Relaxed crystal structures

Sc4TeS2 (R-3m), relaxed in r2SCAN+rVV10:
{"group": "R-3m", "cell": {"a": 3.716, "c": 36.53}, "sites": [["Te", "3a", 0, 0, 0], ["Sc", "6c", 0, 0, 0.3882], ["Sc", "6c", 0, 0, 0.1308], ["S", "6c", 0, 0, 0.241]]}

Pm4HgS2 (Cmcm), relaxed in r2SCAN+rVV10:
{"group": "Cmcm", "cell": {"a": 4.054, "b": 13.239, "c": 13.958}, "sites": [["Pm", "4a", 0, 0, 0], ["Pm", "4c", 0, 0.4369, 0.25], ["Pm", "8f", 0, 0.2688, 0.6165], ["Hg", "4c", 0, 0.1125, 0.25], ["S", "8f", 0, 0.3659, 0.0606]]}

Hg4In5Te (R-3m), relaxed in r2SCAN+rVV10:
{"group": "R-3m", "cell": {"a": 4.099, "c": 55.389}, "sites": [["Te", "3a", 0, 0, 0], ["In", "6c", 0, 0, 0.2981], ["Hg", "6c", 0, 0, 0.4021], ["In", "6c", 0, 0, 0.1014], ["Hg", "6c", 0, 0, 0.1996], ["In", "3b", 0, 0, 0.5]]}

HgIn (R-3m), no spin, relaxed in r2SCAN+rVV10:
{"group": "R-3m", "cell": {"a": 3.649, "c": 12.924}, "sites": [["Hg", "3a", 0, 0, 0], ["In", "3b", 0, 0, 0.5]]}

Pm4HgS2 (R-3m), relaxed in r2SCAN+rVV10:
{"group": "R-3m", "cell": {"a": 3.963, "c": 41.917}, "sites": [["Hg", "3a", 0, 0, 0], ["Pm", "6c", 0, 0, 0.3846], ["Pm", "6c", 0, 0, 0.13], ["S", "6c", 0, 0, 0.2431]]}

Pm4HgS2 (P63/mmc), relaxed in r2SCAN+rVV10:
{"group": "P6_3/mmc", "cell": {"a": 3.943, "c": 28.34}, "sites": [["Hg", "2c", "1/3", "2/3", 0.25], ["Pm", "4e", 0, 0, 0.1717], ["Pm", "4f", "1/3", "2/3", 0.0539], ["S", "4f", "1/3", "2/3", 0.6139]]}
